Relaxed structures from a DFT study of S on C's site in SiC (P63mc)

They can include metastable forms and reference structures, such as a clean host or a free molecule. Learned potentials proposed many of the starting structures, and made any amorphous part.

A periodic cell (C199SSi200), relaxed in HSE06:
400
Lattice="15.3638 0 0 -7.6819 13.3055 0 0 0 20.1123" pbc="T T T"
Si -4.61 7.985 -0.002
Si 4.61 7.985 -0.002
Si 7.682 7.984 -0.001
Si -6.146 10.644 -0.001
Si -3.073 10.644 -0.002
Si 3.073 10.644 -0.002
Si 6.146 10.644 -0.001
C 6.145 0.001 1.883
C 9.218 0.001 1.883
C 1.537 2.66 1.881
C 4.611 2.662 1.881
C 7.682 2.662 1.884
C 10.753 2.662 1.881
C 13.826 2.66 1.881
C -3.075 5.323 1.881
C 0 5.324 1.879
C 3.075 5.323 1.881
C 6.146 5.323 1.884
C 9.217 5.323 1.884
C -4.61 7.984 1.885
C -1.538 7.985 1.88
C 1.538 7.985 1.88
C 4.61 7.984 1.885
C 7.682 7.983 1.886
C -6.146 10.644 1.886
C -3.074 10.644 1.884
C 0 10.645 1.883
C 3.073 10.644 1.884
C 6.146 10.644 1.886
C -7.682 13.303 1.883
C -4.609 13.303 1.882
C 4.609 13.303 1.882
Si 0 1.772 2.502
Si 3.077 1.772 2.502
Si 6.147 1.774 2.51
Si 9.217 1.774 2.51
Si 12.286 1.772 2.502
Si -1.538 4.437 2.501
Si 1.538 4.437 2.501
Si 4.611 4.435 2.508
Si 7.682 4.436 2.512
Si 10.753 4.435 2.508
Si -3.073 7.098 2.51
Si 0 7.102 2.502
Si 3.073 7.098 2.51
Si 6.145 7.097 2.514
Si 9.218 7.097 2.514
Si -4.609 9.757 2.514
Si -1.537 9.758 2.51
Si 1.536 9.758 2.51
Si 4.609 9.757 2.514
Si 7.682 9.757 2.514
Si -6.145 12.417 2.511
Si -3.072 12.417 2.511
Si 0 12.419 2.51
Si 3.071 12.417 2.511
Si 6.145 12.417 2.511
C 0 1.772 4.396
C 3.082 1.768 4.393
C 6.147 1.773 4.402
C 9.216 1.773 4.402
C 12.282 1.768 4.393
C -1.538 4.436 4.393
C 1.538 4.436 4.393
C 4.612 4.434 4.4
C 7.682 4.435 4.404
C 10.752 4.434 4.4
C -3.073 7.097 4.402
C 0 7.107 4.391
C 3.073 7.097 4.402
C 6.145 7.097 4.406
C 9.219 7.097 4.406
C -4.609 9.757 4.406
C -1.537 9.759 4.401
C 1.536 9.759 4.401
C 4.609 9.757 4.406
C 7.682 9.757 4.406
C -6.145 12.418 4.406
C -3.071 12.417 4.403
C 0 12.421 4.4
C 3.071 12.417 4.403
C 6.145 12.418 4.406
Si 6.147 -0.001 5.024
Si 9.216 -0.001 5.024
Si 1.551 2.654 4.987
Si 4.615 2.661 5.02
Si 7.682 2.661 5.024
Si 10.749 2.661 5.02
Si 13.813 2.654 4.987
Si 0 5.34 4.989
Si 3.078 5.323 5.017
Si 6.146 5.323 5.026
Si 9.217 5.323 5.026
Si 12.286 5.323 5.017
Si -4.608 7.984 5.029
Si -1.538 7.988 5.024
Si 1.537 7.988 5.024
Si 4.608 7.984 5.029
Si 7.682 7.983 5.028
Si -6.145 10.642 5.027
Si -3.071 10.643 5.027
Si 0 10.648 5.021
Si 3.071 10.643 5.027
Si 6.145 10.642 5.027
Si -4.605 13.301 5.022
Si 4.605 13.301 5.022
Si 7.682 13.302 5.022
C 0 -0.001 6.916
C 6.147 0 6.91
C 9.217 0 6.91
C 1.553 2.65 6.883
C 4.612 2.658 6.909
C 7.682 2.66 6.91
C 10.752 2.658 6.909
C 13.811 2.65 6.883
C 0 5.338 6.878
C 3.077 5.319 6.902
C 6.146 5.322 6.912
C 9.218 5.322 6.912
C 12.287 5.319 6.902
C -4.606 7.983 6.915
C -1.534 7.985 6.906
C 1.534 7.985 6.906
C 4.606 7.983 6.915
C 7.682 7.983 6.914
C -6.145 10.643 6.913
C -3.07 10.643 6.911
C 3.07 10.643 6.911
C 6.144 10.643 6.913
C 0 10.651 6.9
C -4.606 13.303 6.91
C 4.605 13.303 6.91
Si 0 3.547 7.303
Si 1.542 0.875 7.533
Si 4.614 0.884 7.541
Si 7.682 0.886 7.542
Si 10.749 0.884 7.541
Si 13.821 0.875 7.533
Si 6.149 3.549 7.54
Si 9.215 3.549 7.54
Si 3.085 3.551 7.531
Si 12.278 3.551 7.531
Si -1.548 6.215 7.536
Si 1.547 6.215 7.536
Si 4.61 6.211 7.544
Si 7.682 6.21 7.543
Si 10.753 6.211 7.544
Si 0 8.882 7.54
Si 6.143 8.867 7.545
Si 9.22 8.867 7.545
Si -4.604 11.524 7.542
Si -1.534 11.531 7.542
Si 1.534 11.531 7.542
Si 4.604 11.524 7.542
Si 7.682 11.523 7.543
Si -3.067 8.871 7.557
Si 3.067 8.871 7.557
C 1.553 0.851 9.431
C 4.614 0.884 9.434
C 7.682 0.889 9.434
C 10.749 0.884 9.434
C 13.81 0.851 9.431
C 3.104 3.541 9.431
C 12.26 3.541 9.431
C 6.155 3.55 9.432
C 9.209 3.55 9.432
C -1.597 6.228 9.403
C 1.597 6.228 9.403
C 4.613 6.207 9.434
C 7.682 6.209 9.434
C 10.751 6.207 9.434
C -3.065 8.877 9.443
C 0 8.916 9.413
C 3.065 8.877 9.443
C 6.144 8.866 9.435
C 9.22 8.866 9.435
C -4.605 11.519 9.433
C -1.539 11.538 9.434
C 1.538 11.538 9.434
C 4.604 11.519 9.433
C 7.682 11.526 9.434
S 0 3.614 9.467
Si 1.741 2.535 10.141
Si 13.623 2.535 10.14
Si 4.642 2.654 10.061
Si 7.682 2.66 10.058
Si 10.721 2.654 10.061
Si -3.078 5.33 10.061
Si 3.078 5.33 10.061
Si 6.147 5.327 10.058
Si 9.217 5.327 10.058
Si -4.597 7.987 10.057
Si -1.488 7.987 10.094
Si 1.488 7.987 10.094
Si 4.597 7.987 10.057
Si 7.682 7.982 10.057
Si -6.142 10.636 10.057
Si -3.067 10.636 10.058
Si 3.067 10.636 10.058
Si 6.142 10.636 10.057
Si 0 10.657 10.055
Si -4.583 13.272 10.061
Si -1.532 13.301 10.059
Si 1.532 13.301 10.059
Si 4.583 13.272 10.061
Si 7.682 13.288 10.065
Si 0 5.956 10.295
C 6.147 0.003 11.945
C 9.216 0.003 11.945
C 4.616 2.66 11.946
C 7.682 2.662 11.943
C 10.748 2.66 11.946
C -3.071 5.323 11.944
C 3.071 5.323 11.944
C 6.146 5.321 11.943
C 9.218 5.321 11.943
C 4.615 7.982 11.943
C 7.682 7.982 11.942
C 10.749 7.982 11.943
C -6.145 10.643 11.942
C 0 10.648 11.946
C 6.145 10.643 11.942
C -3.075 10.654 11.944
C 3.075 10.654 11.944
C -4.604 13.301 11.946
C 4.604 13.301 11.946
C 7.682 13.301 11.944
C 1.557 2.643 11.969
C 13.807 2.643 11.969
C 0 5.292 12.018
C -1.574 8.016 11.975
C 1.574 8.016 11.975
Si 0 7.13 12.51
Si 0 1.764 12.579
Si 3.098 1.758 12.596
Si 6.151 1.773 12.576
Si 9.212 1.773 12.576
Si 12.265 1.758 12.596
Si -1.538 4.435 12.585
Si 1.538 4.435 12.585
Si 4.61 4.438 12.573
Si 7.682 4.436 12.572
Si 10.754 4.438 12.573
Si -3.077 7.11 12.58
Si 3.076 7.11 12.58
Si 6.146 7.098 12.569
Si 9.218 7.098 12.569
Si -4.603 9.755 12.571
Si -1.546 9.767 12.584
Si 1.546 9.767 12.584
Si 4.603 9.755 12.571
Si 7.682 9.756 12.571
Si -6.142 12.412 12.574
Si -3.068 12.416 12.574
Si 0 12.417 12.574
Si 3.068 12.416 12.574
Si 6.142 12.412 12.574
C 0 1.775 14.464
C 3.078 1.771 14.475
C 6.147 1.775 14.466
C 9.217 1.775 14.466
C 12.286 1.771 14.475
C -1.542 4.433 14.471
C 1.542 4.433 14.471
C 4.61 4.435 14.465
C 7.682 4.436 14.464
C 10.753 4.435 14.465
C -3.075 7.095 14.471
C 0 7.111 14.453
C 3.075 7.095 14.471
C 6.146 7.097 14.462
C 9.218 7.097 14.462
C -4.608 9.758 14.464
C -1.536 9.768 14.474
C 1.535 9.768 14.474
C 4.608 9.758 14.464
C 7.682 9.758 14.463
C -6.145 12.419 14.464
C -3.072 12.42 14.466
C 0 12.423 14.466
C 3.072 12.42 14.466
C 6.145 12.419 14.464
Si 6.147 0.001 15.086
Si 9.217 0.001 15.086
Si -1.538 2.664 15.089
Si 1.538 2.664 15.089
Si 4.614 2.664 15.089
Si 7.682 2.663 15.086
Si 10.75 2.664 15.089
Si -3.075 5.324 15.089
Si 0 5.339 15.071
Si 3.075 5.324 15.089
Si 6.146 5.324 15.083
Si 9.218 5.324 15.083
Si -4.608 7.983 15.085
Si -1.529 7.985 15.079
Si 1.529 7.985 15.079
Si 4.608 7.983 15.085
Si 7.682 7.983 15.083
Si -6.144 10.642 15.084
Si -3.071 10.645 15.087
Si 0 10.649 15.091
Si 3.071 10.645 15.087
Si 6.144 10.642 15.084
Si -7.682 13.304 15.085
Si -4.607 13.302 15.09
Si 4.607 13.302 15.09
C 0 0 16.97
C 3.072 -0.001 16.974
C 6.145 0.001 16.972
C 9.218 0.001 16.972
C 12.291 -0.001 16.974
C -1.537 2.66 16.972
C 1.536 2.66 16.972
C 4.61 2.662 16.973
C 7.682 2.662 16.972
C 10.754 2.662 16.973
C -3.074 5.323 16.974
C 0 5.325 16.965
C 3.074 5.323 16.974
C 6.146 5.323 16.97
C 9.218 5.323 16.97
C -4.611 7.985 16.971
C -1.538 7.986 16.971
C 1.538 7.986 16.971
C 4.61 7.985 16.971
C 7.682 7.984 16.97
C -6.146 10.645 16.97
C -3.074 10.646 16.973
C 0 10.648 16.976
C 3.074 10.646 16.973
C 6.146 10.645 16.97
Si 1.536 0.887 17.599
Si 4.61 0.887 17.599
Si 7.682 0.888 17.599
Si 10.754 0.887 17.599
Si 13.827 0.887 17.599
Si 3.073 3.55 17.599
Si 12.291 3.55 17.599
Si 0 3.552 17.595
Si 6.146 3.55 17.599
Si 9.217 3.55 17.599
Si -1.536 6.212 17.595
Si 1.535 6.212 17.595
Si 4.61 6.211 17.599
Si 7.682 6.211 17.598
Si 10.754 6.211 17.599
Si -3.073 8.871 17.598
Si 0 8.871 17.597
Si 3.072 8.871 17.598
Si 6.146 8.871 17.598
Si 9.218 8.871 17.598
Si -4.61 11.53 17.6
Si -1.537 11.532 17.6
Si 1.537 11.532 17.6
Si 4.609 11.53 17.6
Si 7.682 11.531 17.598
C 1.536 0.886 19.49
C 4.609 0.887 19.49
C 7.682 0.888 19.491
C 10.755 0.887 19.49
C 13.828 0.886 19.49
C 0 3.549 19.488
C 3.073 3.548 19.49
C 6.146 3.55 19.49
C 9.218 3.55 19.49
C 12.291 3.548 19.49
C -1.537 6.21 19.488
C 1.537 6.21 19.488
C 4.61 6.211 19.49
C 7.682 6.21 19.49
C 10.753 6.211 19.49
C -3.074 8.871 19.49
C 0 8.871 19.49
C 3.074 8.871 19.49
C 6.146 8.871 19.491
C 9.217 8.871 19.491
C -4.61 11.531 19.491
C -1.537 11.532 19.492
C 1.537 11.532 19.492
C 4.61 11.531 19.491
C 7.682 11.531 19.49
Si 0 -0.001 20.108
Si 3.073 -0.001 20.109
Si 6.145 0 20.11
Si 9.218 0 20.11
Si 12.291 -0.001 20.109
Si -1.537 2.661 20.106
Si 1.536 2.661 20.106
Si 4.61 2.662 20.108
Si 7.682 2.662 20.11
Si 10.754 2.662 20.108
Si -3.073 5.324 20.107
Si 0 5.324 20.105
Si 3.073 5.324 20.107
Si 6.146 5.324 20.11
Si 9.218 5.324 20.11
Si -1.537 7.985 20.107
Si 1.537 7.985 20.107
Si 0 10.645 20.109

A periodic cell (C199SSi200, charge +2), relaxed in DD-r2SCAN (15.1% exact exchange):
400
Lattice="15.3472 0 0 -7.6736 13.291 0 0 0 20.0951" pbc="T T T"
C 1.534 2.638 1.848
C -0.019 5.327 1.848
C 3.087 5.327 1.848
C 6.138 0 1.883
C 9.208 0 1.883
C 12.277 0 1.883
C -1.535 2.659 1.887
C 4.603 2.659 1.886
C 7.673 2.659 1.883
C 10.743 2.659 1.883
C -3.073 5.32 1.88
C 6.141 5.32 1.879
C 9.208 5.319 1.881
C -4.606 7.976 1.881
C -1.539 7.976 1.879
C 1.534 7.974 1.887
C 4.607 7.976 1.879
C 7.674 7.976 1.881
C -6.139 10.632 1.881
C -3.071 10.632 1.881
C -0.001 10.633 1.883
C 3.069 10.633 1.883
C 6.14 10.632 1.881
C -7.673 13.288 1.879
C -4.606 13.288 1.879
Si 1.534 4.431 2.204
Si -0.009 1.759 2.494
Si 3.078 1.759 2.494
Si 6.145 1.769 2.51
Si 9.208 1.771 2.51
Si 12.271 1.769 2.51
Si -1.551 4.43 2.494
Si 4.62 4.43 2.494
Si 7.679 4.43 2.506
Si 10.737 4.43 2.506
Si -3.076 7.092 2.507
Si -0.008 7.103 2.494
Si 3.076 7.103 2.494
Si 6.144 7.092 2.507
Si 9.208 7.09 2.509
Si -4.605 9.747 2.509
Si 7.674 9.747 2.509
Si -1.537 9.752 2.506
Si 1.534 9.754 2.51
Si 4.605 9.752 2.506
Si -6.139 12.398 2.507
Si -3.066 12.401 2.506
Si 0.001 12.406 2.51
Si 3.067 12.406 2.51
Si 6.135 12.401 2.506
C -0.017 1.744 4.399
C 3.085 1.744 4.4
C 6.139 1.772 4.402
C 9.208 1.771 4.401
C 12.276 1.772 4.402
C -1.568 4.431 4.399
S 1.534 4.431 4.396
C 4.636 4.431 4.4
C 7.684 4.428 4.399
C 10.731 4.428 4.399
C -3.075 7.092 4.402
C -0.017 7.117 4.399
C 3.085 7.117 4.399
C 6.144 7.092 4.402
C 9.208 7.089 4.402
C -4.605 9.747 4.402
C 1.534 9.748 4.402
C 7.673 9.747 4.402
C -1.538 9.758 4.399
C 4.606 9.758 4.399
C -6.139 12.399 4.402
C -3.062 12.397 4.399
C 0.001 12.406 4.401
C 3.067 12.406 4.401
C 6.13 12.397 4.399
Si 9.208 0 5.025
Si 4.619 2.65 5.037
Si 13.796 2.65 5.036
Si 7.679 2.656 5.026
Si 10.737 2.656 5.026
Si 6.184 5.325 5.029
Si 9.208 5.32 5.026
Si 12.232 5.325 5.029
Si -1.565 8.011 5.029
Si 1.534 7.993 5.036
Si 4.633 8.01 5.029
Si 7.681 7.979 5.027
Si 10.735 7.979 5.027
Si -3.072 10.632 5.026
Si -0.001 10.639 5.026
Si 3.069 10.639 5.026
Si 6.141 10.632 5.026
Si 9.208 10.624 5.027
Si -4.589 13.248 5.029
Si 7.657 13.248 5.029
Si -1.53 13.288 5.026
Si 4.599 13.288 5.026
Si 1.534 2.38 5.125
Si -0.242 5.457 5.125
Si 3.311 5.457 5.125
C 6.139 0 6.907
C 9.208 0 6.907
C 12.276 0 6.907
C 1.534 2.641 6.937
C 4.607 2.657 6.91
C 7.674 2.658 6.908
C 10.741 2.659 6.907
C 13.809 2.657 6.909
C -0.016 5.326 6.937
C 3.084 5.326 6.937
C 6.144 5.319 6.911
C 9.208 5.317 6.908
C 12.272 5.319 6.911
C -4.606 7.976 6.909
C -1.54 7.979 6.911
C 1.534 7.978 6.909
C 4.608 7.979 6.911
C 7.674 7.976 6.91
C -6.139 10.631 6.909
C -3.07 10.633 6.908
C -0.001 10.634 6.907
C 3.069 10.634 6.907
C 6.138 10.633 6.908
C -4.604 13.286 6.911
C 7.672 13.286 6.911
Si 4.609 0.879 7.545
Si 7.675 0.886 7.54
Si 10.741 0.886 7.54
Si 13.807 0.879 7.545
Si 6.148 3.544 7.545
Si 9.208 3.545 7.541
Si 12.268 3.544 7.545
Si 7.681 6.206 7.545
Si 10.734 6.206 7.545
Si -3.077 8.866 7.545
Si -0.005 8.869 7.544
Si 3.073 8.869 7.545
Si 6.145 8.866 7.545
Si 9.208 8.861 7.543
Si -4.604 11.51 7.545
Si -1.535 11.519 7.541
Si 1.534 11.521 7.54
Si 4.604 11.519 7.541
Si 7.672 11.51 7.545
Si 1.534 0.851 7.574
Si -0.018 3.535 7.553
Si 3.086 3.535 7.553
Si -1.566 6.221 7.574
Si 1.534 6.223 7.553
Si 4.634 6.221 7.574
C 1.534 0.88 9.442
C 4.603 0.886 9.428
C 7.673 0.887 9.427
C 10.742 0.887 9.427
C 13.812 0.886 9.428
C -0.001 3.545 9.428
C 3.069 3.545 9.428
C 6.139 3.546 9.428
C 9.208 3.545 9.427
C 12.277 3.546 9.429
C -1.541 6.206 9.442
C 1.534 6.203 9.428
C 4.609 6.206 9.442
C 7.674 6.204 9.43
C 10.741 6.204 9.43
C -3.071 8.862 9.43
C -0.001 8.861 9.428
C 3.07 8.861 9.428
C 6.14 8.862 9.43
C 9.208 8.861 9.429
C -4.605 11.518 9.43
C -1.536 11.519 9.427
C 1.534 11.519 9.427
C 4.604 11.519 9.427
C 7.673 11.518 9.43
Si 6.141 -0.001 10.052
Si 9.208 0.001 10.051
Si 12.275 -0.001 10.052
Si 1.534 2.657 10.057
Si 4.608 2.656 10.054
Si 7.675 2.657 10.052
Si 10.74 2.657 10.052
Si 13.808 2.656 10.054
Si -0.002 5.318 10.057
Si 3.071 5.318 10.057
Si 6.145 5.316 10.059
Si 9.208 5.316 10.054
Si 12.27 5.316 10.059
Si -4.606 7.976 10.054
Si -1.538 7.982 10.059
Si 1.534 7.98 10.054
Si 4.606 7.982 10.059
Si 7.675 7.976 10.054
Si -6.139 10.631 10.054
Si -3.069 10.634 10.053
Si 0 10.636 10.052
Si 3.069 10.636 10.052
Si 6.138 10.634 10.054
Si -4.6 13.286 10.059
Si 7.668 13.286 10.059
C 3.07 -0.001 11.936
C 6.139 0 11.932
C 9.208 0 11.932
C 12.277 0 11.932
C 15.345 -0.001 11.936
C -1.536 2.659 11.932
C 1.534 2.659 11.933
C 4.604 2.659 11.932
C 7.673 2.659 11.932
C 10.742 2.659 11.932
C -0.001 5.317 11.933
C 3.069 5.317 11.933
C 6.14 5.317 11.936
C 9.208 5.317 11.933
C 12.276 5.317 11.936
C -4.605 7.975 11.934
C -1.536 7.977 11.935
C 1.534 7.975 11.932
C 4.604 7.977 11.936
C 7.673 7.975 11.934
C -6.14 10.633 11.934
C -3.07 10.633 11.933
C -0.001 10.634 11.932
C 3.069 10.634 11.932
C 6.138 10.633 11.933
Si -0.002 1.771 12.562
Si 3.07 1.771 12.562
Si 6.14 1.771 12.561
Si 9.208 1.772 12.562
Si 12.275 1.772 12.561
Si -1.537 4.43 12.562
Si 1.534 4.431 12.562
Si 4.605 4.43 12.562
Si 7.675 4.43 12.563
Si 10.741 4.43 12.563
Si -3.072 7.09 12.563
Si -0.001 7.091 12.562
Si 3.069 7.091 12.562
Si 6.14 7.09 12.563
Si 9.208 7.089 12.563
Si -4.605 9.747 12.563
Si -1.535 9.749 12.563
Si 1.534 9.749 12.561
Si 4.603 9.749 12.563
Si 7.673 9.747 12.563
Si -6.14 12.404 12.563
Si -3.068 12.404 12.563
Si 0 12.406 12.562
Si 3.068 12.406 12.562
Si 6.136 12.404 12.563
C -0.001 1.772 14.449
C 3.069 1.772 14.449
C 6.139 1.772 14.45
C 12.276 1.772 14.449
C -1.536 4.43 14.449
C 1.534 4.431 14.449
C 4.604 4.431 14.449
C -0.001 7.09 14.449
C 3.069 7.09 14.449
C 1.534 9.748 14.45
C 9.208 1.772 14.45
C 7.674 4.43 14.451
C 10.742 4.43 14.45
C -3.07 7.089 14.451
C 6.139 7.089 14.451
C 9.208 7.089 14.451
C -4.605 9.747 14.451
C -1.535 9.748 14.45
C 4.603 9.748 14.45
C 7.673 9.747 14.451
C -6.14 12.405 14.451
C -3.069 12.405 14.45
C 0 12.406 14.45
C 3.069 12.406 14.45
C 6.137 12.405 14.45
Si 3.07 -0.001 15.067
Si 6.139 0 15.07
Si 9.208 0 15.07
Si 12.276 0 15.07
Si 15.345 -0.001 15.067
Si 1.534 2.657 15.065
Si 4.605 2.658 15.067
Si 7.674 2.658 15.07
Si 10.742 2.658 15.07
Si 13.81 2.658 15.067
Si -0.002 5.317 15.065
Si 3.07 5.318 15.065
Si 6.14 5.317 15.067
Si 9.208 5.317 15.07
Si 12.275 5.317 15.067
Si -4.605 7.975 15.07
Si -1.536 7.977 15.067
Si 1.534 7.977 15.067
Si 4.604 7.977 15.067
Si 7.674 7.975 15.07
Si -6.139 10.632 15.07
Si -3.07 10.633 15.07
Si -0.001 10.634 15.07
Si 3.069 10.634 15.07
Si 6.138 10.633 15.07
C 3.071 -0.001 16.952
C 6.139 0 16.955
C 9.208 0 16.955
C 12.277 0 16.955
C 1.534 2.657 16.951
C 4.606 2.658 16.952
C 7.674 2.658 16.955
C 10.742 2.658 16.955
C 13.81 2.657 16.952
C -0.002 5.318 16.951
C 3.071 5.318 16.951
C 6.141 5.316 16.952
C 9.208 5.316 16.955
C 12.275 5.316 16.952
C -4.605 7.975 16.954
C -1.536 7.978 16.952
C 1.534 7.977 16.952
C 4.604 7.978 16.952
C 7.673 7.975 16.954
C -6.139 10.633 16.954
C -3.07 10.633 16.955
C 0 10.634 16.955
C 3.069 10.634 16.955
C 6.138 10.633 16.954
C 7.671 13.29 16.952
Si 1.534 0.879 17.567
Si 4.605 0.885 17.578
Si 7.674 0.886 17.581
Si 10.742 0.886 17.581
Si 13.811 0.885 17.578
Si -0.004 3.543 17.566
Si 3.072 3.543 17.566
Si 6.14 3.544 17.578
Si 9.208 3.545 17.58
Si 12.275 3.544 17.578
Si -1.541 6.207 17.568
Si 1.534 6.207 17.566
Si 4.61 6.206 17.567
Si 7.675 6.204 17.578
Si 10.741 6.204 17.578
Si -3.071 8.862 17.578
Si -0.001 8.863 17.578
Si 3.07 8.863 17.578
Si 6.14 8.862 17.578
Si 9.208 8.861 17.58
Si -4.604 11.517 17.578
Si -1.535 11.519 17.58
Si 1.534 11.52 17.581
Si 4.604 11.519 17.58
Si 7.673 11.517 17.578
C 1.534 0.873 19.459
C 4.604 0.886 19.473
C 7.673 0.887 19.473
C 10.743 0.887 19.473
C 13.812 0.886 19.473
C -0.003 3.544 19.462
C 3.071 3.544 19.462
C 6.139 3.545 19.473
C 9.208 3.545 19.473
C 12.277 3.545 19.473
C -1.546 6.209 19.459
C 1.534 6.205 19.462
C 4.615 6.209 19.459
C 7.675 6.204 19.471
C 10.741 6.204 19.471
C -3.072 8.862 19.471
C -0.001 8.861 19.473
C 3.069 8.861 19.473
C 6.14 8.862 19.471
C 9.208 8.861 19.472
C -4.604 11.517 19.471
C -1.535 11.519 19.473
C 1.534 11.519 19.473
C 4.604 11.519 19.473
C 7.673 11.517 19.471
Si 1.534 2.638 20.039
Si -0.018 5.327 20.039
Si 3.087 5.327 20.039
Si 6.141 -0.001 20.09
Si 9.208 0 20.091
Si 12.275 0 20.09
Si 4.608 2.656 20.084
Si 7.675 2.657 20.09
Si 10.741 2.657 20.09
Si 13.808 2.656 20.084
Si 6.145 5.318 20.084
Si 9.208 5.317 20.088
Si 12.27 5.318 20.084
Si -4.606 7.976 20.089
Si -1.539 7.981 20.084
Si 1.534 7.98 20.084
Si 4.608 7.981 20.084
Si 7.675 7.976 20.089
Si -6.139 10.631 20.089
Si -3.07 10.633 20.088
Si 0 10.635 20.09
Si 3.069 10.635 20.09
Si 6.139 10.633 20.088
Si -4.602 13.285 20.084
Si 7.67 13.285 20.084
